Relaxed structures: P-3m1 MgI2(0001) on P42/mnm TiO2(100)

7 cells of MgI2(0001) on 8 of TiO2(100), with [1-100] along [01-2]; the film is strained by +4.0% and −0.3% in the plane and −0.8% along its normal. The learned potential PET-MAD placed the film on the substrate, for up to three pairs of terminations. DFT then relaxed up to 6 Å on each side of the interface, with the rest of the substrate held and the rest of the film rigid, and the same atoms of each slab alone.

The interface (42 I, 21 Mg, 128 O and 64 Ti atoms), relaxed in r2SCAN+rVV10:
255
Lattice="5.9148 4.5875 0 -11.8296 9.175 0 0 0 51.2" pbc="T T F"
O -0.002 1.715 6.692
O -5.917 6.302 6.692
O -2.959 6.302 6.692
O -0.002 6.302 6.692
O 2.956 6.302 6.692
O -8.874 10.89 6.692
O -5.917 10.89 6.692
O -2.959 10.89 6.692
Ti -1.482 2.211 7.667
Ti 1.475 2.211 7.667
Ti -7.397 6.798 7.667
Ti -4.44 6.798 7.667
Ti -1.482 6.798 7.667
Ti 1.475 6.798 7.667
Ti -7.397 11.386 7.667
Ti -4.44 11.386 7.667
O -2.955 3.413 8.449
O 0.003 3.413 8.449
O 2.96 3.413 8.449
O -8.87 8 8.449
O -5.912 8 8.449
O -2.955 8 8.449
O 0.003 8 8.449
O -5.912 12.588 8.449
O -4.435 5.592 9.036
O -1.478 5.592 9.036
O 1.48 5.592 9.036
O 4.437 5.592 9.036
O -10.35 10.18 9.036
O -7.393 10.18 9.036
O -4.435 10.18 9.036
O -1.478 10.18 9.036
Ti -2.967 4.555 9.909
Ti -0.01 4.555 9.909
Ti 2.948 4.555 9.909
Ti -8.882 9.142 9.909
Ti -5.924 9.142 9.909
Ti -2.967 9.142 9.909
Ti -0.01 9.142 9.909
Ti -5.925 13.73 9.909
O -4.437 3.74 10.804
O -1.479 3.74 10.804
O 1.478 3.74 10.804
O 4.435 3.74 10.804
O -10.352 8.327 10.804
O -7.394 8.327 10.804
O -4.437 8.327 10.804
O -1.479 8.327 10.804
O 0 1.45 11.318
O -5.914 6.037 11.318
O -2.957 6.037 11.318
O 0 6.037 11.318
O 2.958 6.037 11.318
O -8.872 10.625 11.318
O -5.914 10.625 11.318
O -2.957 10.625 11.318
Ti -1.479 2.294 12.223
Ti 1.479 2.294 12.223
Ti -7.394 6.881 12.223
Ti -4.436 6.881 12.223
Ti -1.479 6.881 12.223
Ti 1.479 6.881 12.223
Ti -7.393 11.469 12.223
Ti -4.436 11.469 12.223
O -2.957 3.192 13.121
O 0 3.192 13.121
O 2.957 3.192 13.121
O -8.872 7.779 13.121
O -5.915 7.779 13.121
O -2.957 7.779 13.121
O 0 7.779 13.121
O -5.915 12.367 13.121
O -4.436 5.485 13.619
O -1.479 5.485 13.619
O 1.479 5.485 13.619
O 4.436 5.485 13.619
O -10.351 10.073 13.619
O -7.393 10.073 13.619
O -4.436 10.073 13.619
O -1.479 10.073 13.619
Ti 0 0 14.516
Ti -5.915 4.588 14.516
Ti -2.957 4.588 14.516
Ti 0 4.588 14.516
Ti 2.957 4.588 14.516
Ti -8.872 9.175 14.516
Ti -5.915 9.175 14.516
Ti -2.957 9.175 14.516
O -4.436 3.689 15.414
O -1.479 3.689 15.414
O 1.479 3.689 15.414
O 4.436 3.689 15.414
O -10.351 8.277 15.414
O -7.394 8.277 15.414
O -4.436 8.277 15.414
O -1.479 8.277 15.414
O 0 1.396 15.912
O -5.915 5.983 15.912
O -2.957 5.983 15.912
O 0 5.983 15.912
O 2.957 5.983 15.912
O -8.872 10.571 15.912
O -5.915 10.571 15.912
O -2.957 10.571 15.912
Ti -1.479 2.294 16.81
Ti 1.479 2.294 16.81
Ti -7.394 6.881 16.81
Ti -4.436 6.881 16.81
Ti -1.479 6.881 16.81
Ti 1.479 6.881 16.81
Ti -7.393 11.469 16.81
Ti -4.436 11.469 16.81
O -2.957 3.192 17.708
O 0 3.192 17.708
O 2.957 3.192 17.708
O -8.872 7.779 17.708
O -5.915 7.779 17.708
O -2.957 7.779 17.708
O 0 7.779 17.708
O -5.915 12.367 17.708
O -4.436 5.485 18.206
O -1.479 5.485 18.206
O 1.479 5.485 18.206
O 4.436 5.485 18.206
O -10.351 10.073 18.206
O -7.393 10.073 18.206
O -4.436 10.073 18.206
O -1.479 10.073 18.206
Ti 0 0 19.104
Ti -5.915 4.588 19.104
Ti -2.957 4.588 19.104
Ti 0 4.588 19.104
Ti 2.957 4.588 19.104
Ti -8.872 9.175 19.104
Ti -5.915 9.175 19.104
Ti -2.957 9.175 19.104
O -4.438 3.727 19.998
O -1.478 3.727 20
O 1.478 3.73 20.003
O 4.436 3.731 20.001
O -10.35 8.318 20.002
O -7.393 8.319 20.002
O -4.435 8.318 20.006
O -1.481 8.316 20.004
O 0.002 1.431 20.526
O -5.913 6.023 20.526
O -2.96 6.019 20.53
O -0.005 6.019 20.523
O 2.96 6.016 20.523
O -8.873 10.612 20.523
O -5.913 10.611 20.522
O -2.956 10.613 20.522
Ti -1.476 2.259 21.417
Ti 1.481 2.269 21.419
Ti 1.477 6.843 21.415
Ti -7.394 6.855 21.419
Ti -4.439 6.855 21.421
Ti -1.481 6.851 21.419
Ti -7.393 11.443 21.414
Ti -4.435 11.442 21.414
O -2.958 3.3 22.256
O 0.002 3.301 22.276
O 2.955 3.305 22.28
O -8.87 7.893 22.277
O -5.916 7.892 22.281
O -2.957 7.887 22.284
O -0.004 7.887 22.27
O -5.912 12.481 22.271
O -4.441 5.698 22.879
O -1.474 5.694 22.88
O 1.479 5.689 22.864
O 4.434 5.695 22.88
O -10.35 10.286 22.876
O -7.393 10.29 22.861
O -4.432 10.287 22.869
O -1.482 10.28 22.865
Ti -2.956 4.491 23.64
Ti 0.002 9.087 23.649
Ti -0.004 4.498 23.66
Ti 2.96 4.502 23.668
Ti -8.877 9.1 23.655
Ti -5.914 9.105 23.654
Ti -2.956 9.095 23.66
Ti -5.914 13.673 23.658
O -1.487 3.949 24.598
O -4.432 3.952 24.588
O 1.476 4.006 24.638
O 4.442 3.965 24.617
O -10.349 8.572 24.623
O -7.394 8.611 24.624
O -4.44 8.591 24.626
O -1.475 8.598 24.635
I 1.869 1.687 27.53
I 3.532 5.681 27.578
I -5.74 11.451 27.57
I -0.672 5.029 27.695
I -7.431 7.5 27.707
I -4.928 4.326 27.789
I -3.208 8.191 27.774
Mg -0.107 0.143 29.162
Mg 1.587 4.094 29.226
Mg -7.723 9.963 29.219
Mg -2.648 3.442 29.329
Mg -3.504 10.614 29.328
Mg -5.196 6.696 29.423
Mg -0.963 7.369 29.423
I 3.835 3.209 30.836
I -0.367 2.525 30.869
I -9.73 8.471 30.88
I -2.916 5.806 31.039
I 1.332 6.45 30.972
I -5.511 9.133 30.97
I -1.272 9.768 31.053
I 1.894 1.696 34.477
I -4.866 4.318 34.477
I -0.641 4.973 34.477
I 3.584 5.628 34.477
I -7.401 7.595 34.477
I -3.176 8.25 34.477
I -5.711 11.527 34.477
Mg -0.083 0.164 36.12
Mg -2.618 3.441 36.12
Mg 1.607 4.097 36.12
Mg -5.153 6.718 36.12
Mg -0.928 7.373 36.12
Mg -7.688 9.995 36.12
Mg -3.463 10.65 36.12
I -0.371 2.563 37.761
I 3.854 3.218 37.761
I -2.906 5.84 37.761
I 1.319 6.495 37.761
I -9.666 8.461 37.761
I -5.441 9.116 37.761
I -1.216 9.772 37.761
I 1.903 1.7 41.279
I -4.856 4.322 41.279
I -0.632 4.977 41.279
I 3.593 5.632 41.279
I -7.391 7.598 41.279
I -3.167 8.254 41.279
I -5.701 11.53 41.279
Mg -0.075 0.167 42.916
Mg -2.61 3.443 42.916
Mg 1.614 4.099 42.916
Mg -5.145 6.72 42.916
Mg -0.92 7.375 42.916
Mg -7.68 9.997 42.916
Mg -3.455 10.652 42.916
I -0.36 2.567 44.544
I 3.865 3.223 44.544
I -2.895 5.844 44.544
I 1.33 6.499 44.544
I -9.655 8.465 44.544
I -5.43 9.121 44.544
I -1.205 9.776 44.544

The strained slab of P-3m1 MgI2(0001) alone (42 I and 21 Mg atoms), relaxed in r2SCAN+rVV10:
63
Lattice="5.9148 4.5875 0 -11.8296 9.175 0 0 0 30.24" pbc="T T F"
I 1.864 1.671 6.697
I -4.896 4.293 6.696
I -0.668 4.946 6.696
I 3.555 5.601 6.696
I -7.43 7.567 6.696
I -3.205 8.224 6.697
I -5.739 11.5 6.697
Mg -0.112 0.136 8.329
Mg -2.647 3.413 8.328
Mg 1.579 4.068 8.331
Mg -5.183 6.69 8.33
Mg -0.956 7.345 8.328
Mg -7.717 9.966 8.329
Mg -3.492 10.622 8.33
I -0.399 2.536 9.965
I 3.825 3.189 9.966
I -2.935 5.812 9.965
I 1.291 6.467 9.964
I -9.695 8.432 9.966
I -5.469 9.088 9.966
I -1.246 9.743 9.964
I 1.885 1.679 13.477
I -4.875 4.301 13.477
I -0.65 4.956 13.477
I 3.575 5.612 13.477
I -7.41 7.577 13.477
I -3.185 8.233 13.477
I -5.72 11.51 13.477
Mg -0.092 0.147 15.121
Mg -2.627 3.424 15.121
Mg 1.598 4.08 15.121
Mg -5.162 6.701 15.121
Mg -0.937 7.356 15.121
Mg -7.697 9.978 15.121
Mg -3.472 10.633 15.121
I -0.38 2.546 16.762
I 3.845 3.201 16.762
I -2.915 5.823 16.762
I 1.31 6.478 16.762
I -9.675 8.444 16.762
I -5.45 9.099 16.762
I -1.225 9.755 16.762
I 1.894 1.683 20.279
I -4.865 4.304 20.279
I -0.641 4.96 20.279
I 3.584 5.615 20.279
I -7.4 7.581 20.279
I -3.175 8.237 20.279
I -5.71 11.513 20.279
Mg -0.084 0.15 21.916
Mg -2.619 3.426 21.916
Mg 1.606 4.082 21.916
Mg -5.154 6.703 21.916
Mg -0.929 7.359 21.916
Mg -7.689 9.98 21.916
Mg -3.464 10.635 21.916
I -0.369 2.55 23.544
I 3.856 3.206 23.544
I -2.904 5.827 23.544
I 1.321 6.482 23.544
I -9.664 8.448 23.544
I -5.439 9.104 23.544
I -1.214 9.759 23.544
